Relaxed structures: Co(0001) on KMgF3(110) (cubic perovskite structure)

The metal film is strained to fit the substrate, and the learned potential PET-MAD placed it. DFT then relaxed the substrate's upper half and the film's two nearest planes, with the rest of the film rigid.

The interface (64 Co, 36 F, 12 K and 12 Mg atoms), relaxed in r2SCAN+rVV10:
124
Lattice="-5.6033 3.9621 0 -5.6033 -11.8864 0 0 0 26.6997" pbc="T T F"
F -6.983 -9.907 5.5
F -6.983 -5.945 5.5
F -6.983 -1.983 5.5
F -1.379 -1.983 5.5
K -5.723 -7.927 6.448
K -5.723 -3.965 6.448
K -5.723 -0.002 6.448
K -0.12 -0.002 6.448
F -8.596 -7.926 6.668
F -8.596 -3.963 6.668
F -2.992 -3.963 6.668
F -2.992 -0.001 6.668
Mg -8.352 -9.907 6.76
Mg -8.352 -5.945 6.76
Mg -8.352 -1.982 6.76
Mg -2.749 -1.983 6.76
F -9.994 -5.944 7.838
F -4.391 -5.944 7.838
F -4.391 -1.982 7.838
F -4.391 1.98 7.838
F -7.162 -9.906 8.272
F -7.162 -5.944 8.272
F -7.162 -1.981 8.272
F -1.559 -1.981 8.272
Mg -5.603 -9.905 9.455
K -8.405 -7.924 9.455
F -5.603 -7.924 9.455
Mg -5.603 -5.943 9.455
K -8.405 -3.962 9.455
F -5.603 -3.962 9.455
K -2.802 -3.962 9.455
Mg -5.603 -1.981 9.455
F -5.603 0 9.455
K -2.802 0 9.455
F 0 0 9.455
Mg -5.603 1.981 9.455
F -9.68 -5.938 10.688
F -4.069 -5.947 10.687
F -4.062 -1.98 10.685
F -4.069 1.981 10.674
F -6.873 -9.892 11.042
F -6.854 -5.947 11.038
F -6.833 -1.984 11.045
F -1.234 -1.972 11.048
F -8.332 -7.904 12.213
Mg -2.818 -5.955 12.199
Mg -8.438 -5.925 12.202
F -8.26 -3.958 12.188
F -2.69 -3.977 12.181
Mg -2.812 -1.988 12.194
F -2.72 0.008 12.216
Mg -2.865 1.999 12.209
K -11.164 -7.871 12.298
K -5.569 -7.914 12.273
K -5.524 -3.986 12.3
K -5.533 -0.015 12.307
F -4.299 -6.01 13.397
F -9.913 -5.838 13.393
F -4.272 -2.04 13.401
F -4.383 2.035 13.371
Co -4.672 -6.627 15.402
Co -9.569 -5.242 15.409
Co -3.667 -2.407 15.393
Co -4.961 2.445 15.394
Co -8.817 -7.692 15.545
Co -7.106 -5.924 15.543
Co -2.929 -4.895 15.524
Co -7.819 -3.487 15.504
Co -6.132 -1.686 15.521
Co -1.834 -0.749 15.528
Co -6.807 0.777 15.528
Co -5.704 -10.908 15.552
Co -6.412 -8.38 15.558
Co -5.399 -4.179 15.589
Co -4.312 0.01 15.584
Co -2.498 1.712 15.559
Co -3.701 -7.72 17.345
Co -5.392 -9.457 17.402
Co -7.859 -8.708 17.443
Co -10.305 -8 17.393
Co -6.109 -6.958 17.418
Co -8.583 -6.214 17.399
Co -4.371 -5.259 17.403
Co -6.839 -4.477 17.439
Co -2.645 -3.481 17.397
Co -5.059 -2.734 17.394
Co -7.537 -2.019 17.413
Co -3.298 -1.044 17.405
Co -5.78 -0.275 17.427
Co -1.551 0.698 17.443
Co -4.018 1.458 17.4
Co -6.434 2.186 17.401
Co -5.692 -10.899 19.423
Co -6.393 -8.423 19.423
Co -8.844 -7.68 19.423
Co -4.642 -6.69 19.423
Co -7.093 -5.947 19.423
Co -9.545 -5.204 19.423
Co -2.891 -4.956 19.423
Co -5.342 -4.213 19.423
Co -7.794 -3.47 19.423
Co -3.591 -2.48 19.423
Co -6.043 -1.737 19.423
Co -1.84 -0.746 19.423
Co -4.292 -0.004 19.423
Co -6.743 0.739 19.423
Co -2.541 1.73 19.423
Co -4.992 2.473 19.423
Co -5.342 -9.496 21.427
Co -7.794 -8.753 21.427
Co -10.245 -8.01 21.427
Co -6.043 -7.02 21.427
Co -8.494 -6.277 21.427
Co -4.292 -5.286 21.427
Co -6.743 -4.543 21.427
Co -9.195 -3.8 21.427
Co -2.541 -3.553 21.427
Co -4.992 -2.81 21.427
Co -7.444 -2.067 21.427
Co -3.241 -1.077 21.427
Co -5.692 -0.334 21.427
Co -1.49 0.657 21.427
Co -3.942 1.4 21.427
Co -6.393 2.143 21.427

The substrate's slab alone (36 F, 12 K and 12 Mg atoms), relaxed in r2SCAN+rVV10:
60
Lattice="-5.6033 3.9621 0 -5.6033 -11.8864 0 0 0 26.6997" pbc="T T F"
F -6.983 -9.907 5.5
F -6.983 -5.945 5.5
F -6.983 -1.983 5.5
F -1.379 -1.983 5.5
K -5.723 -7.927 6.448
K -5.723 -3.965 6.448
K -5.723 -0.002 6.448
K -0.12 -0.002 6.448
F -8.596 -7.926 6.668
F -8.596 -3.963 6.668
F -2.992 -3.963 6.668
F -2.992 -0.001 6.668
Mg -8.352 -9.907 6.76
Mg -8.352 -5.945 6.76
Mg -8.352 -1.982 6.76
Mg -2.749 -1.983 6.76
F -9.994 -5.944 7.838
F -4.391 -5.944 7.838
F -4.391 -1.982 7.838
F -4.391 1.98 7.838
F -7.162 -9.906 8.272
F -7.162 -5.944 8.272
F -7.162 -1.981 8.272
F -1.559 -1.981 8.272
Mg -5.603 -9.905 9.455
K -8.405 -7.924 9.455
F -5.603 -7.924 9.455
Mg -5.603 -5.943 9.455
K -8.405 -3.962 9.455
F -5.603 -3.962 9.455
K -2.802 -3.962 9.455
Mg -5.603 -1.981 9.455
F -5.603 0 9.455
K -2.802 0 9.455
F 0 0 9.455
Mg -5.603 1.981 9.455
F -9.65 -5.942 10.636
F -4.046 -5.942 10.637
F -4.044 -1.98 10.63
F -4.042 1.98 10.63
F -6.825 -9.903 11.068
F -6.825 -5.945 11.066
F -6.823 -1.979 11.067
F -1.221 -1.977 11.071
F -8.23 -7.921 12.235
Mg -8.469 -5.941 12.152
Mg -2.863 -5.941 12.152
F -8.223 -3.961 12.235
F -2.625 -3.96 12.237
Mg -2.87 -1.979 12.15
F -2.627 0.003 12.237
Mg -2.867 1.984 12.152
K -11.094 -7.91 12.416
K -5.492 -7.919 12.395
K -5.495 -3.971 12.419
K -5.483 -0.004 12.409
F -9.861 -5.936 13.386
F -4.248 -5.947 13.389
F -4.27 -1.976 13.376
F -4.257 1.987 13.381

The substrate's slab alone (36 F, 12 K and 12 Mg atoms), relaxed in r2SCAN+rVV10:
60
Lattice="-5.6033 3.9621 0 -5.6033 -11.8864 0 0 0 26.6997" pbc="T T F"
F -6.983 -9.907 5.5
F -6.983 -5.945 5.5
F -6.983 -1.983 5.5
F -1.379 -1.983 5.5
K -5.723 -7.927 6.448
K -5.723 -3.965 6.448
K -5.723 -0.002 6.448
K -0.12 -0.002 6.448
F -8.596 -7.926 6.668
F -8.596 -3.963 6.668
F -2.992 -3.963 6.668
F -2.992 -0.001 6.668
Mg -8.352 -9.907 6.76
Mg -8.352 -5.945 6.76
Mg -8.352 -1.982 6.76
Mg -2.749 -1.983 6.76
F -9.994 -5.944 7.838
F -4.391 -5.944 7.838
F -4.391 -1.982 7.838
F -4.391 1.98 7.838
F -7.162 -9.906 8.272
F -7.162 -5.944 8.272
F -7.162 -1.981 8.272
F -1.559 -1.981 8.272
Mg -5.603 -9.905 9.455
K -8.405 -7.924 9.455
F -5.603 -7.924 9.455
Mg -5.603 -5.943 9.455
K -8.405 -3.962 9.455
F -5.603 -3.962 9.455
K -2.802 -3.962 9.455
Mg -5.603 -1.981 9.455
F -5.603 0 9.455
K -2.802 0 9.455
F 0 0 9.455
Mg -5.603 1.981 9.455
F -9.648 -5.944 10.638
F -4.044 -5.944 10.638
F -4.044 -1.981 10.638
F -4.044 1.981 10.638
F -6.817 -9.906 11.072
F -6.817 -5.944 11.072
F -6.817 -1.982 11.072
F -1.214 -1.982 11.072
F -8.216 -7.925 12.241
Mg -8.46 -5.944 12.15
Mg -2.856 -5.944 12.15
F -8.216 -3.963 12.241
F -2.613 -3.963 12.241
Mg -2.856 -1.982 12.15
F -2.613 -0.001 12.241
Mg -2.856 1.98 12.15
K -11.088 -7.926 12.459
K -5.484 -7.926 12.459
K -5.484 -3.964 12.459
K -5.484 -0.002 12.459
F -9.829 -5.945 13.409
F -4.225 -5.945 13.409
F -4.225 -1.983 13.409
F -4.225 1.98 13.409

The strained film alone (64 Co atoms), relaxed in r2SCAN+rVV10:
64
Lattice="-5.6033 3.9621 0 -5.6033 -11.8864 0 0 0 26.6997" pbc="T T F"
Co -5.793 -10.852 15.716
Co -6.494 -8.376 15.716
Co -8.945 -7.633 15.716
Co -4.743 -6.642 15.716
Co -7.194 -5.9 15.716
Co -9.645 -5.157 15.716
Co -2.991 -4.909 15.716
Co -5.443 -4.166 15.716
Co -7.894 -3.423 15.716
Co -3.692 -2.433 15.716
Co -6.143 -1.69 15.716
Co -1.941 -0.699 15.716
Co -4.392 0.044 15.716
Co -6.844 0.787 15.716
Co -2.641 1.777 15.716
Co -5.093 2.52 15.716
Co -5.489 -9.418 17.608
Co -7.94 -8.675 17.608
Co -10.392 -7.932 17.608
Co -3.738 -7.684 17.608
Co -6.189 -6.941 17.608
Co -8.641 -6.199 17.608
Co -4.438 -5.208 17.608
Co -6.89 -4.465 17.608
Co -2.687 -3.475 17.608
Co -5.139 -2.732 17.608
Co -7.59 -1.989 17.608
Co -0.936 -1.741 17.608
Co -3.388 -0.998 17.608
Co -5.839 -0.255 17.608
Co -1.637 0.735 17.608
Co -4.088 1.478 17.608
Co -5.799 -10.853 19.609
Co -6.499 -8.377 19.609
Co -8.951 -7.634 19.609
Co -4.748 -6.643 19.609
Co -7.2 -5.9 19.609
Co -9.651 -5.157 19.609
Co -2.997 -4.91 19.609
Co -5.449 -4.167 19.609
Co -7.9 -3.424 19.609
Co -3.698 -2.434 19.609
Co -6.149 -1.691 19.609
Co -1.947 -0.7 19.609
Co -4.398 0.043 19.609
Co -6.849 0.786 19.609
Co -2.647 1.776 19.609
Co -5.098 2.519 19.609
Co -5.449 -9.45 21.612
Co -7.9 -8.707 21.612
Co -10.351 -7.964 21.612
Co -3.698 -7.716 21.612
Co -6.149 -6.974 21.612
Co -8.601 -6.231 21.612
Co -4.398 -5.24 21.612
Co -6.849 -4.497 21.612
Co -2.647 -3.507 21.612
Co -5.098 -2.764 21.612
Co -7.55 -2.021 21.612
Co -0.896 -1.773 21.612
Co -3.347 -1.03 21.612
Co -5.799 -0.287 21.612
Co -1.596 0.703 21.612
Co -4.048 1.446 21.612
